Relaxed structures from a DFT study of the C54 TiSi2(001) / CsCl-type RhAl(110) junction

They can include metastable forms and reference structures, such as a clean host or a free molecule. Learned potentials proposed many of the starting structures, and made any amorphous part.

The stack (Al40Rh40Si50Ti25), relaxed in r2SCAN under constraints:
155
Lattice="8.3447 0 0 -4.1416 11.9039 0 0 0 33" pbc="T T F"
Si 0.68 1.218 6.504
Si 3.498 1.162 6.504
Ti 6.262 1.19 6.5
Si -0.668 3.543 6.504
Ti 2.095 3.571 6.5
Si 4.859 3.599 6.504
Si 3.51 5.924 6.504
Ti -2.071 5.952 6.5
Si 0.693 5.98 6.504
Si -0.656 8.305 6.504
Ti 2.108 8.333 6.5
Si 4.871 8.361 6.504
Ti -2.059 10.713 6.5
Si 0.705 10.742 6.504
Si 3.523 10.685 6.504
Ti 0 0 8.635
Si 2.764 0.028 8.631
Si 1.415 2.353 8.631
Ti 4.178 2.381 8.635
Si 6.942 2.409 8.631
Si 5.593 4.733 8.631
Ti 0.012 4.762 8.635
Si 2.776 4.79 8.631
Si 1.427 7.114 8.631
Ti 4.191 7.142 8.635
Si -1.39 7.17 8.631
Si -2.739 9.495 8.631
Ti 0.025 9.523 8.635
Si 2.788 9.551 8.631
Si 1.44 11.876 8.631
Ti 4.173 0 10.766
Si 6.917 0.027 10.792
Si 5.598 2.334 10.769
Ti 0 2.368 10.758
Si 2.755 2.404 10.783
Si 1.429 4.715 10.756
Si -1.4 4.799 10.763
Ti 4.183 4.754 10.752
Ti 0.019 7.15 10.752
Si 5.602 7.104 10.762
Si 2.774 7.188 10.756
Si 1.447 9.5 10.782
Ti 4.203 9.536 10.758
Si -1.395 9.57 10.768
Si -2.714 11.878 10.793
Si 7.683 1.147 12.907
Si 4.848 1.215 12.901
Si 3.517 3.542 12.873
Si 0.67 3.609 12.862
Ti 6.274 3.577 12.897
Si -0.64 5.91 12.874
Ti 2.102 5.952 12.882
Si 4.843 5.994 12.873
Ti -2.071 8.328 12.895
Si 3.533 8.294 12.862
Si 0.686 8.362 12.872
Si -0.644 10.69 12.9
Si -3.48 10.757 12.906
Ti 2.086 1.207 12.991
Ti 2.117 10.696 12.988
Ti 6.255 1.202 14.992
Ti 2.088 3.507 14.951
Si -0.641 3.699 14.999
Si 4.866 3.681 14.992
Si 0.749 5.909 15.021
Ti -2.071 5.951 14.975
Si 3.456 6.001 15.021
Si -0.665 8.227 14.991
Si 4.847 8.205 14.997
Ti 2.115 8.396 14.951
Ti -2.051 10.704 14.99
Si 3.594 1.241 15.091
Si 0.58 1.284 15.094
Si 3.621 10.615 15.091
Si 0.611 10.658 15.087
Rh 0.03 11.892 17.112
Rh 4.203 11.893 17.076
Rh 0.011 2.936 17.181
Rh 4.175 2.943 17.158
Rh 0.028 8.935 17.167
Rh 4.191 8.944 17.188
Al 2.091 1.481 17.302
Al 6.272 4.409 17.292
Rh 4.225 5.929 17.303
Rh -0.022 5.951 17.303
Al -2.069 7.474 17.294
Al 2.112 10.399 17.301
Al 2.096 4.516 17.398
Al 2.107 7.362 17.39
Al 6.263 1.469 17.555
Al -2.06 10.41 17.553
Rh 2.088 0.026 19.433
Al 0.008 1.469 19.395
Al 4.172 1.476 19.397
Rh 2.094 2.958 19.403
Rh 6.267 2.982 19.434
Al 0.009 4.447 19.384
Al 4.186 4.441 19.383
Rh 2.101 5.94 19.445
Rh 6.273 5.94 19.423
Al 0.016 7.438 19.383
Al 4.193 7.433 19.384
Rh -2.065 8.898 19.435
Rh 2.109 8.921 19.403
Al 0.031 10.404 19.397
Al 4.194 10.411 19.395
Rh 2.114 11.853 19.433
Rh 0.006 2.966 21.513
Rh 4.182 2.966 21.512
Rh 0.02 5.94 21.518
Rh 4.183 5.94 21.518
Rh 0.02 8.914 21.512
Rh 4.196 8.914 21.513
Rh 0.03 11.892 21.519
Rh 4.203 11.892 21.515
Al 2.09 1.486 21.561
Al 6.262 1.473 21.551
Al 2.097 4.444 21.551
Al 6.27 4.466 21.555
Al -2.068 7.413 21.555
Al 2.105 7.435 21.551
Al -2.06 10.407 21.552
Al 2.112 10.393 21.561
Al 0.003 1.476 23.638
Al 4.176 1.476 23.638
Rh 2.093 2.964 23.638
Rh 6.266 2.964 23.638
Al 0.011 4.452 23.638
Al 4.184 4.452 23.638
Rh 2.101 5.94 23.638
Rh 6.274 5.94 23.638
Al 0.019 7.428 23.638
Al 4.191 7.428 23.638
Rh -2.064 8.916 23.638
Rh 2.109 8.916 23.638
Al 0.027 10.404 23.638
Al 4.199 10.404 23.638
Rh -2.056 11.892 23.638
Rh 2.117 11.892 23.638
Al 2.09 1.476 25.752
Al 6.262 1.476 25.752
Rh 0.007 2.964 25.752
Rh 4.18 2.964 25.752
Al 2.097 4.452 25.752
Al 6.27 4.452 25.752
Rh 0.015 5.94 25.752
Rh 4.187 5.94 25.752
Al -2.067 7.428 25.752
Al 2.105 7.428 25.752
Rh 0.023 8.916 25.752
Rh 4.195 8.916 25.752
Al -2.06 10.404 25.752
Al 2.113 10.404 25.752
Rh 0.03 11.892 25.752
Rh 4.203 11.892 25.752

The stack (Al40Rh40Si50Ti25), relaxed in r2SCAN under constraints:
155
Lattice="8.3447 0 0 -4.1416 11.9039 0 0 0 33" pbc="T T F"
Si 0.68 1.218 6.504
Si 3.498 1.162 6.504
Ti 6.262 1.19 6.5
Si -0.668 3.543 6.504
Ti 2.095 3.571 6.5
Si 4.859 3.599 6.504
Si 3.51 5.924 6.504
Ti -2.071 5.952 6.5
Si 0.693 5.98 6.504
Si -0.656 8.305 6.504
Ti 2.108 8.333 6.5
Si 4.871 8.361 6.504
Ti -2.059 10.713 6.5
Si 0.705 10.742 6.504
Si 3.523 10.685 6.504
Ti 0 0 8.635
Si 2.764 0.028 8.631
Si 1.415 2.353 8.631
Ti 4.178 2.381 8.635
Si 6.942 2.409 8.631
Si 5.593 4.733 8.631
Ti 0.012 4.762 8.635
Si 2.776 4.79 8.631
Si 1.427 7.114 8.631
Ti 4.191 7.142 8.635
Si -1.39 7.17 8.631
Si -2.739 9.495 8.631
Ti 0.025 9.523 8.635
Si 2.788 9.551 8.631
Si 1.44 11.876 8.631
Si 6.917 0.021 10.789
Si 5.597 2.331 10.76
Ti 0.003 2.368 10.755
Si 2.763 2.41 10.77
Si 1.425 4.719 10.759
Si -1.401 4.802 10.759
Ti 4.185 4.762 10.752
Si 5.608 7.113 10.773
Ti 0.022 7.154 10.756
Si 2.772 7.19 10.762
Si 1.453 9.5 10.791
Ti 4.2 9.529 10.763
Si -1.399 9.558 10.783
Si -2.719 11.865 10.779
Ti 0.027 11.895 10.761
Ti 2.092 1.203 12.93
Si 4.841 1.221 12.876
Si 7.682 1.154 12.885
Si 3.523 3.534 12.874
Si 0.667 3.611 12.868
Ti 6.271 3.569 12.886
Si -0.644 5.911 12.866
Ti 2.097 5.952 12.887
Si 4.849 5.985 12.873
Ti -2.065 8.316 12.944
Si 3.527 8.303 12.881
Si 0.687 8.37 12.89
Si -3.473 10.744 12.908
Si -0.642 10.678 12.908
Ti 2.113 10.716 13.007
Ti 6.251 1.137 14.964
Si 0.646 1.31 15.026
Si 3.552 1.294 15.03
Ti 2.094 3.54 14.968
Si 4.903 3.598 15.005
Si -0.689 3.671 15.01
Si 0.701 5.84 15.004
Si 3.475 5.903 14.997
Ti -2.069 5.991 14.963
Si -0.605 8.211 15.042
Si 4.807 8.238 15.042
Ti 2.119 8.371 14.97
Ti -2.059 10.716 14.999
Si 0.593 10.744 15.107
Si 3.634 10.701 15.107
Rh -0.006 0.312 17.096
Rh 4.178 0.316 17.134
Rh 0.03 9.28 17.087
Rh 4.191 9.275 17.125
Al 2.092 1.807 17.287
Rh 0.031 3.295 17.278
Rh 4.156 3.316 17.275
Al 6.273 4.732 17.337
Al 2.095 4.86 17.326
Rh -0.002 6.304 17.261
Rh 4.205 6.284 17.257
Al -2.069 7.781 17.289
Al 2.114 10.75 17.31
Al 6.263 1.858 17.488
Al 2.105 7.749 17.512
Al -2.059 10.747 17.561
Rh 6.258 0.313 19.418
Rh 2.088 0.363 19.429
Al 0.009 1.811 19.39
Al 4.172 1.818 19.392
Rh 2.093 3.308 19.419
Al 0.012 4.799 19.387
Al 4.183 4.799 19.388
Rh -2.07 6.288 19.415
Rh 2.1 6.275 19.45
Al 0.014 7.784 19.392
Al 4.196 7.777 19.394
Rh -2.065 9.229 19.43
Rh 2.11 9.289 19.424
Al 0.03 10.747 19.398
Al 4.196 10.752 19.398
Rh 6.267 3.319 19.45
Rh 0.002 0.335 21.515
Rh 4.171 0.335 21.517
Rh 0.004 3.311 21.52
Rh 4.184 3.311 21.52
Rh 0.018 6.284 21.519
Rh 4.184 6.284 21.519
Rh 0.021 9.261 21.515
Rh 4.196 9.261 21.518
Al 2.091 1.835 21.559
Al 6.262 1.816 21.555
Al 2.097 4.785 21.558
Al 6.27 4.81 21.557
Al -2.068 7.761 21.56
Al 2.105 7.779 21.555
Al -2.059 10.749 21.551
Al 2.113 10.751 21.566
Rh 2.086 0.334 23.641
Rh 6.258 0.334 23.641
Al 0.004 1.822 23.641
Al 4.176 1.822 23.641
Rh 2.094 3.31 23.641
Rh 6.266 3.31 23.641
Al 0.011 4.798 23.641
Al 4.184 4.798 23.641
Rh -2.071 6.286 23.641
Rh 2.101 6.286 23.641
Al 0.019 7.774 23.641
Al 4.191 7.774 23.641
Rh -2.063 9.262 23.641
Rh 2.109 9.262 23.641
Al 0.027 10.75 23.641
Al 4.199 10.75 23.641
Rh 0 0.334 25.755
Rh 4.172 0.334 25.755
Al 2.09 1.822 25.755
Al 6.262 1.822 25.755
Rh 0.007 3.31 25.755
Rh 4.18 3.31 25.755
Al 2.098 4.798 25.755
Al 6.27 4.798 25.755
Rh 0.015 6.286 25.755
Rh 4.188 6.286 25.755
Al -2.067 7.774 25.755
Al 2.105 7.774 25.755
Rh 0.023 9.262 25.755
Rh 4.195 9.262 25.755
Al -2.059 10.75 25.755
Al 2.113 10.75 25.755

The stack (Al39Rh39Si50Ti25), relaxed in r2SCAN under constraints:
153
Lattice="8.3447 0 0 -4.1416 11.9039 0 0 0 33" pbc="T T F"
Si 0.68 1.218 6.504
Si 3.498 1.162 6.504
Ti 6.262 1.19 6.5
Si -0.668 3.543 6.504
Ti 2.095 3.571 6.5
Si 4.859 3.599 6.504
Si 3.51 5.924 6.504
Ti -2.071 5.952 6.5
Si 0.693 5.98 6.504
Si -0.656 8.305 6.504
Ti 2.108 8.333 6.5
Si 4.871 8.361 6.504
Ti -2.059 10.713 6.5
Si 0.705 10.742 6.504
Si 3.523 10.685 6.504
Ti 0 0 8.635
Si 2.764 0.028 8.631
Si 1.415 2.353 8.631
Ti 4.178 2.381 8.635
Si 6.942 2.409 8.631
Si 5.593 4.733 8.631
Ti 0.012 4.762 8.635
Si 2.776 4.79 8.631
Si 1.427 7.114 8.631
Ti 4.191 7.142 8.635
Si -1.39 7.17 8.631
Si -2.739 9.495 8.631
Ti 0.025 9.523 8.635
Si 2.788 9.551 8.631
Si 1.44 11.876 8.631
Ti 0.014 7.133 10.742
Si 5.606 7.1 10.743
Ti 4.202 9.537 10.735
Ti 4.186 0.025 10.785
Si 6.923 0.05 10.791
Si 5.612 2.343 10.812
Ti -0.003 2.37 10.795
Si 2.751 2.403 10.799
Si 1.427 4.704 10.768
Ti 4.179 4.743 10.754
Si -1.408 4.78 10.786
Si 2.777 7.167 10.751
Si 1.433 9.485 10.766
Si -1.382 9.591 10.752
Si -2.719 11.893 10.79
Si 4.855 5.99 12.84
Ti -2.069 8.338 12.844
Si 3.529 8.304 12.813
Si 3.53 3.512 12.895
Si 0.672 3.608 12.917
Si -0.64 5.931 12.878
Ti 2.085 5.962 12.886
Si 0.645 8.373 12.859
Si -3.487 10.748 12.855
Si -0.623 10.687 12.893
Ti 2.103 10.7 12.914
Ti 2.096 1.18 13.002
Si 4.889 1.219 13.002
Si 7.625 1.172 12.99
Ti 6.263 3.6 13.001
Ti 6.265 5.932 14.928
Si 3.522 6.053 14.944
Si 4.884 8.298 14.923
Ti 2.143 8.353 14.885
Ti -2.06 10.76 14.935
Ti 2.093 3.577 14.974
Si 3.535 10.614 14.974
Si 0.57 1.132 15.106
Si 3.625 1.083 15.116
Si -0.57 3.624 15.099
Si 4.74 3.705 15.076
Si 0.664 6.272 15.057
Si -0.8 8.365 15.095
Si 0.655 10.464 15.084
Ti 6.267 1.154 15.226
Rh 0.032 2.366 17.104
Rh 4.111 2.515 17.057
Rh -0.003 5.188 17.066
Rh 4.204 5.415 17.124
Rh 4.281 11.363 17.064
Rh 0.017 11.55 17.1
Al 1.997 6.915 17.221
Rh 4.165 8.406 17.184
Al 2.038 9.93 17.22
Al 2.085 0.955 17.276
Al 6.245 3.843 17.258
Al -1.924 7.024 17.288
Al -1.91 9.798 17.325
Al 2.096 3.915 17.502
Al -0.042 0.921 19.247
Al 0.021 6.929 19.244
Al 0.05 9.879 19.235
Al 4.219 0.971 19.265
Rh 6.262 2.425 19.296
Al -0.01 3.889 19.317
Al 4.204 3.921 19.306
Rh 6.288 5.416 19.291
Rh 2.089 5.451 19.34
Al 4.195 6.914 19.268
Rh -2.069 8.395 19.346
Rh 2.106 8.393 19.311
Al 4.19 9.905 19.26
Rh -2.042 11.372 19.332
Rh 2.111 11.369 19.279
Rh 2.092 2.403 19.379
Al 6.26 0.944 21.415
Rh 0.005 2.426 21.416
Rh 4.18 2.44 21.418
Al 2.095 3.933 21.447
Al 6.272 3.914 21.405
Rh 0.014 5.417 21.406
Rh 4.19 5.42 21.402
Al -2.067 6.898 21.434
Al 2.105 6.931 21.441
Rh 0.018 8.398 21.406
Rh 4.197 8.397 21.427
Al -2.06 9.885 21.439
Al 2.113 9.893 21.396
Rh 0.033 11.371 21.409
Rh 4.201 11.368 21.406
Al 2.092 0.933 21.453
Al 0.004 0.953 23.525
Al 4.176 0.953 23.525
Rh 2.094 2.441 23.525
Rh 6.266 2.441 23.525
Al 0.011 3.929 23.525
Al 4.184 3.929 23.525
Rh 2.101 5.417 23.525
Rh 6.274 5.417 23.525
Al 0.019 6.905 23.525
Al 4.191 6.905 23.525
Rh -2.063 8.393 23.525
Rh 2.109 8.393 23.525
Al 0.027 9.881 23.525
Al 4.199 9.881 23.525
Rh -2.056 11.369 23.525
Rh 2.117 11.369 23.525
Al 2.09 0.953 25.638
Al 6.262 0.953 25.638
Rh 0.008 2.441 25.638
Rh 4.18 2.441 25.638
Al 2.098 3.929 25.638
Al 6.27 3.929 25.638
Rh 0.015 5.417 25.638
Rh 4.188 5.417 25.638
Al -2.067 6.905 25.638
Al 2.105 6.905 25.638
Rh 0.023 8.393 25.638
Rh 4.195 8.393 25.638
Al -2.059 9.881 25.638
Al 2.113 9.881 25.638
Rh 0.031 11.369 25.638
Rh 4.203 11.369 25.638

The stack (Al39Rh39Si50Ti25), relaxed in r2SCAN under constraints:
153
Lattice="8.3447 0 0 -4.1416 11.9039 0 0 0 33" pbc="T T F"
Si 0.68 1.218 6.504
Si 3.498 1.162 6.504
Ti 6.262 1.19 6.5
Si -0.668 3.543 6.504
Ti 2.095 3.571 6.5
Si 4.859 3.599 6.504
Si 3.51 5.924 6.504
Ti -2.071 5.952 6.5
Si 0.693 5.98 6.504
Si -0.656 8.305 6.504
Ti 2.108 8.333 6.5
Si 4.871 8.361 6.504
Ti -2.059 10.713 6.5
Si 0.705 10.742 6.504
Si 3.523 10.685 6.504
Ti 0 0 8.635
Si 2.764 0.028 8.631
Si 1.415 2.353 8.631
Ti 4.178 2.381 8.635
Si 6.942 2.409 8.631
Si 5.593 4.733 8.631
Ti 0.012 4.762 8.635
Si 2.776 4.79 8.631
Si 1.427 7.114 8.631
Ti 4.191 7.142 8.635
Si -1.39 7.17 8.631
Si -2.739 9.495 8.631
Ti 0.025 9.523 8.635
Si 2.788 9.551 8.631
Si 1.44 11.876 8.631
Ti 0.004 7.116 10.75
Si 1.437 9.474 10.75
Ti 4.203 9.528 10.733
Si -1.379 9.575 10.749
Ti 4.178 0.012 10.763
Si 6.926 0.044 10.767
Ti 0.007 2.391 10.771
Si 2.753 2.421 10.79
Si 5.604 2.356 10.795
Si 1.435 4.719 10.789
Si -1.416 4.788 10.808
Ti 4.184 4.752 10.778
Si 5.601 7.084 10.756
Si 2.771 7.151 10.762
Si -2.719 11.893 10.777
Ti -2.07 8.337 12.838
Si 3.526 8.299 12.805
Si 0.65 8.366 12.833
Si 4.838 1.217 12.91
Si 7.683 1.158 12.886
Si 3.525 3.531 12.92
Si 0.666 3.627 12.923
Ti 2.08 5.974 12.94
Si 4.892 5.977 12.928
Si -3.468 10.745 12.855
Si -0.628 10.677 12.885
Ti 2.101 10.704 12.884
Ti 2.097 1.179 12.97
Ti 6.275 3.565 13.008
Si -0.673 5.914 12.95
Ti 2.131 8.318 14.869
Si 4.858 8.361 14.903
Si 3.517 10.637 14.945
Si 0.598 1.087 15.047
Ti 6.278 1.197 14.975
Ti 2.107 3.571 14.991
Si 3.543 6.08 15.027
Si -0.68 8.388 14.965
Ti -2.054 10.686 14.97
Si 3.589 1.015 15.08
Si -0.571 3.593 15.11
Si 4.767 3.674 15.104
Ti -2.084 6.019 15.136
Si 0.592 6.27 15.136
Si 0.703 10.445 15.065
Rh -0.038 2.152 17.114
Rh 4.178 2.296 17.053
Rh 0.077 4.979 17.056
Rh 4.126 5.148 17.106
Rh 4.133 8.171 17.15
Rh 4.21 11.14 17.149
Al 1.997 6.727 17.234
Al 2.011 9.656 17.247
Rh -0.006 11.334 17.156
Al 2.053 0.748 17.274
Al 6.252 3.758 17.301
Al -1.925 9.381 17.291
Al 6.252 0.707 17.503
Al 2.103 3.694 17.529
Al -0.073 6.722 19.125
Al 4.202 6.688 19.239
Al -0.014 0.703 19.338
Al -0.027 3.72 19.34
Al 4.172 3.736 19.34
Rh 6.259 5.212 19.32
Rh 2.074 8.158 19.34
Al -0.005 9.613 19.255
Al 4.182 9.626 19.271
Rh -2.071 11.129 19.318
Al 4.144 0.746 19.351
Rh 2.063 2.182 19.388
Rh 6.238 2.242 19.376
Rh 2.062 5.242 19.364
Rh -2.1 8.171 19.391
Rh 2.078 11.103 19.371
Rh -0.026 2.213 21.445
Rh 4.149 2.225 21.446
Rh -0.01 5.206 21.432
Rh 4.15 5.206 21.432
Rh -0.01 8.16 21.432
Al -2.093 9.641 21.443
Rh 0.001 11.134 21.437
Rh 4.17 11.13 21.43
Al 2.059 0.7 21.475
Al 6.23 0.723 21.474
Al 2.062 3.717 21.47
Al 6.243 3.742 21.455
Al -2.097 6.678 21.454
Al 2.069 6.7 21.463
Rh 4.154 8.159 21.459
Al 2.079 9.629 21.47
Al -0.03 0.728 23.553
Al 4.142 0.728 23.553
Rh 2.06 2.216 23.553
Rh 6.232 2.216 23.553
Al -0.023 3.704 23.553
Al 4.15 3.704 23.553
Rh 2.067 5.192 23.553
Rh 6.24 5.192 23.553
Al -0.015 6.68 23.553
Al 4.157 6.68 23.553
Rh -2.097 8.168 23.553
Rh 2.075 8.168 23.553
Al -0.007 9.656 23.553
Al 4.165 9.656 23.553
Rh -2.09 11.144 23.553
Rh 2.083 11.144 23.553
Al 2.056 0.728 25.667
Al 6.228 0.728 25.667
Rh -0.026 2.216 25.667
Rh 4.146 2.216 25.667
Al 2.064 3.704 25.667
Al 6.236 3.704 25.667
Rh -0.019 5.192 25.667
Rh 4.154 5.192 25.667
Al -2.101 6.68 25.667
Al 2.071 6.68 25.667
Rh -0.011 8.168 25.667
Rh 4.161 8.168 25.667
Al -2.093 9.656 25.667
Al 2.079 9.656 25.667
Rh -0.003 11.144 25.667
Rh 4.169 11.144 25.667

The stack (Al39Rh39Si50Ti25), relaxed in r2SCAN under constraints:
153
Lattice="8.3447 0 0 -4.1416 11.9039 0 0 0 33" pbc="T T F"
Si 0.68 1.218 6.504
Si 3.498 1.162 6.504
Ti 6.262 1.19 6.5
Si -0.668 3.543 6.504
Ti 2.095 3.571 6.5
Si 4.859 3.599 6.504
Si 3.51 5.924 6.504
Ti -2.071 5.952 6.5
Si 0.693 5.98 6.504
Si -0.656 8.305 6.504
Ti 2.108 8.333 6.5
Si 4.871 8.361 6.504
Ti -2.059 10.713 6.5
Si 0.705 10.742 6.504
Si 3.523 10.685 6.504
Ti 0 0 8.635
Si 2.764 0.028 8.631
Si 1.415 2.353 8.631
Ti 4.178 2.381 8.635
Si 6.942 2.409 8.631
Si 5.593 4.733 8.631
Ti 0.012 4.762 8.635
Si 2.776 4.79 8.631
Si 1.427 7.114 8.631
Ti 4.191 7.142 8.635
Si -1.39 7.17 8.631
Si -2.739 9.495 8.631
Ti 0.025 9.523 8.635
Si 2.788 9.551 8.631
Si 1.44 11.876 8.631
Ti 0.003 2.376 10.747
Ti 0.023 11.887 10.749
Si 6.924 0.014 10.777
Si 5.594 2.333 10.75
Si 2.764 2.416 10.752
Si 1.424 4.737 10.758
Si -1.402 4.829 10.752
Ti 4.186 4.775 10.75
Si 5.613 7.129 10.789
Ti 0.033 7.168 10.772
Si 2.775 7.205 10.781
Si -1.4 9.549 10.807
Si 1.452 9.489 10.813
Ti 4.187 9.513 10.786
Si -2.732 11.841 10.762
Si 4.83 1.216 12.847
Ti 2.089 1.183 12.87
Si 7.671 1.171 12.854
Si 3.518 3.523 12.859
Si 0.669 3.613 12.859
Ti 6.262 3.582 12.866
Si -0.641 5.938 12.869
Ti 2.102 5.946 12.898
Si 4.841 5.994 12.867
Si -3.477 10.715 12.901
Si -0.607 10.672 12.915
Ti -2.051 8.308 13.009
Si 3.47 8.331 12.982
Si 0.711 8.361 12.988
Ti 2.096 10.752 12.997
Ti 6.238 1.104 14.918
Si 3.5 1.347 14.949
Ti -2.059 6.038 14.925
Si 0.693 1.324 14.97
Si 4.905 3.534 14.975
Si -0.725 3.562 14.975
Ti 2.091 3.579 14.957
Si 3.503 5.812 15
Si 0.693 5.868 14.978
Ti -2.089 10.731 14.957
Si 4.769 8.282 15.107
Si 3.603 10.77 15.089
Ti 2.112 8.329 15.206
Si -0.528 8.412 15.198
Si 0.587 10.642 15.188
Rh 4.193 0.51 17.045
Rh -0.035 0.562 17.099
Rh -0.079 6.62 17.064
Rh 4.277 6.639 17.068
Rh 4.258 9.575 17.091
Al 2.094 2.032 17.24
Rh 0.052 3.594 17.228
Rh 4.144 3.628 17.233
Al 2.099 5.239 17.244
Al 6.267 2.179 17.325
Al -2.004 8.171 17.286
Al 2.055 10.851 17.278
Al 6.271 5.049 17.366
Al -1.983 10.965 17.498
Al 0.081 8.123 19.193
Rh 6.253 0.602 19.301
Al 0.013 2.092 19.295
Al 4.181 2.099 19.291
Rh 2.101 3.604 19.321
Al 0.037 5.132 19.29
Al 4.174 5.142 19.292
Rh -2.053 6.609 19.335
Rh 2.099 6.61 19.31
Al 4.159 8.071 19.264
Al 0.057 10.984 19.318
Al 4.195 11.019 19.328
Rh 2.105 0.627 19.353
Rh 6.272 3.602 19.37
Rh -2.074 9.524 19.427
Rh 2.141 9.558 19.372
Rh 0.007 0.63 21.424
Rh 4.184 0.627 21.427
Rh 0.016 3.606 21.424
Rh 4.19 3.61 21.426
Al 2.104 5.108 21.418
Rh 0.024 6.587 21.424
Rh 4.199 6.582 21.424
Rh 0.034 9.545 21.44
Al 2.127 11.026 21.442
Al 2.101 2.133 21.456
Al 6.27 2.101 21.455
Al 6.283 5.105 21.457
Al -2.056 8.053 21.481
Al 2.116 8.065 21.451
Rh 4.21 9.546 21.473
Al -2.051 11.043 21.478
Rh 2.097 0.627 23.546
Rh 6.269 0.627 23.546
Al 0.015 2.115 23.546
Al 4.187 2.115 23.546
Rh 2.105 3.603 23.546
Rh 6.277 3.603 23.546
Al 0.022 5.091 23.546
Al 4.195 5.091 23.546
Rh -2.06 6.579 23.546
Rh 2.112 6.579 23.546
Al 0.03 8.067 23.546
Al 4.202 8.067 23.546
Rh -2.052 9.555 23.546
Rh 2.12 9.555 23.546
Al 0.038 11.043 23.546
Al 4.21 11.043 23.546
Rh 0.011 0.627 25.66
Rh 4.183 0.627 25.66
Al 2.101 2.115 25.66
Al 6.273 2.115 25.66
Rh 0.019 3.603 25.66
Rh 4.191 3.603 25.66
Al 2.109 5.091 25.66
Al 6.281 5.091 25.66
Rh 0.026 6.579 25.66
Rh 4.199 6.579 25.66
Al -2.056 8.067 25.66
Al 2.116 8.067 25.66
Rh 0.034 9.555 25.66
Rh 4.206 9.555 25.66
Al -2.048 11.043 25.66
Al 2.124 11.043 25.66

The stack (Al40Rh40Si50Ti25), relaxed in r2SCAN under constraints:
155
Lattice="8.3447 0 0 -4.1416 11.9039 0 0 0 33" pbc="T T F"
Si 0.68 1.218 6.504
Si 3.498 1.162 6.504
Ti 6.262 1.19 6.5
Si -0.668 3.543 6.504
Ti 2.095 3.571 6.5
Si 4.859 3.599 6.504
Si 3.51 5.924 6.504
Ti -2.071 5.952 6.5
Si 0.693 5.98 6.504
Si -0.656 8.305 6.504
Ti 2.108 8.333 6.5
Si 4.871 8.361 6.504
Ti -2.059 10.713 6.5
Si 0.705 10.742 6.504
Si 3.523 10.685 6.504
Ti 0 0 8.635
Si 2.764 0.028 8.631
Si 1.415 2.353 8.631
Ti 4.178 2.381 8.635
Si 6.942 2.409 8.631
Si 5.593 4.733 8.631
Ti 0.012 4.762 8.635
Si 2.776 4.79 8.631
Si 1.427 7.114 8.631
Ti 4.191 7.142 8.635
Si -1.39 7.17 8.631
Si -2.739 9.495 8.631
Ti 0.025 9.523 8.635
Si 2.788 9.551 8.631
Si 1.44 11.876 8.631
Ti 4.175 0.012 10.749
Ti 4.197 9.518 10.745
Si 6.933 0.053 10.772
Si 5.592 2.346 10.793
Ti 0.007 2.388 10.77
Si 2.763 2.425 10.788
Si 1.43 4.72 10.793
Si -1.402 4.793 10.796
Ti 4.185 4.755 10.776
Ti 0.016 7.126 10.754
Si 5.604 7.087 10.775
Si 2.78 7.172 10.779
Si 1.434 9.477 10.765
Si -1.383 9.557 10.762
Si -2.731 11.873 10.771
Ti 2.092 1.18 12.928
Si 4.84 1.229 12.909
Si 7.669 1.153 12.912
Si 3.501 3.52 12.937
Si 0.687 3.62 12.936
Si -0.655 5.909 12.92
Ti 2.099 5.965 12.946
Si 4.874 5.992 12.924
Ti -2.063 8.33 12.892
Si 3.541 8.291 12.876
Si 0.682 8.365 12.869
Si -0.636 10.678 12.853
Ti 2.114 10.715 12.885
Si -3.485 10.752 12.862
Ti 6.27 3.566 12.968
Ti 2.096 8.32 15.029
Si 4.952 8.439 15.036
Si -0.693 8.451 15.024
Si 0.726 10.623 14.982
Si 3.468 10.633 15.003
Ti -2.049 10.726 15.005
Si 0.731 1.105 15.088
Si 3.439 1.104 15.085
Ti 6.263 1.192 15.104
Si -0.689 3.536 15.124
Ti 2.097 3.585 15.149
Si 4.883 3.567 15.124
Ti 6.274 5.933 15.125
Si 0.731 6.028 15.1
Si 3.475 6.015 15.104
Rh 2.091 0.586 17.281
Rh 6.27 3.486 17.268
Rh 2.107 6.385 17.27
Rh -2.067 9.306 17.315
Al -0.019 2.026 17.37
Al 4.207 2.028 17.365
Al 0.004 4.935 17.358
Al 4.201 4.936 17.366
Al 0.078 7.888 17.363
Al 4.142 7.883 17.372
Rh 2.125 9.531 17.367
Al -0.034 10.949 17.367
Al 4.274 10.949 17.377
Rh 6.262 0.484 17.523
Rh 2.098 3.472 17.614
Rh -2.064 6.445 17.567
Al 2.111 7.942 19.431
Al -2.053 10.907 19.426
Rh 0.028 0.493 19.526
Rh 4.156 0.492 19.526
Al 2.095 1.946 19.542
Al 6.268 2.006 19.488
Rh -0.013 3.473 19.549
Rh 4.211 3.472 19.549
Al 6.275 4.93 19.509
Al 2.104 5.001 19.534
Rh 0.048 6.454 19.533
Rh 4.168 6.452 19.535
Al -2.06 7.963 19.537
Rh 0.025 9.426 19.493
Rh 4.206 9.426 19.505
Al 2.119 10.898 19.542
Rh 2.092 0.486 21.634
Rh 6.264 0.498 21.618
Al 0.009 1.982 21.636
Al 4.182 1.982 21.635
Rh 2.099 3.473 21.625
Rh 6.272 3.471 21.644
Al 0.017 4.964 21.637
Al 4.189 4.963 21.638
Rh -2.065 6.45 21.619
Rh 2.107 6.459 21.637
Al 0.027 7.94 21.625
Al 4.196 7.94 21.627
Rh -2.055 9.433 21.619
Rh 2.113 9.418 21.616
Al 0.031 10.91 21.624
Al 4.207 10.911 21.625
Rh 0.006 0.497 23.734
Rh 4.178 0.497 23.734
Al 2.096 1.985 23.734
Al 6.268 1.985 23.734
Rh 0.014 3.473 23.734
Rh 4.186 3.473 23.734
Al 2.104 4.961 23.734
Al 6.276 4.961 23.734
Rh 0.021 6.449 23.734
Rh 4.194 6.449 23.734
Al -2.061 7.937 23.734
Al 2.111 7.937 23.734
Rh 0.029 9.425 23.734
Rh 4.201 9.425 23.734
Al -2.053 10.913 23.734
Al 2.119 10.913 23.734
Rh 2.092 0.497 25.848
Rh 6.264 0.497 25.848
Al 0.01 1.985 25.848
Al 4.182 1.985 25.848
Rh 2.1 3.473 25.848
Rh 6.272 3.473 25.848
Al 0.017 4.961 25.848
Al 4.19 4.961 25.848
Rh -2.065 6.449 25.848
Rh 2.107 6.449 25.848
Al 0.025 7.937 25.848
Al 4.197 7.937 25.848
Rh -2.057 9.425 25.848
Rh 2.115 9.425 25.848
Al 0.033 10.913 25.848
Al 4.205 10.913 25.848
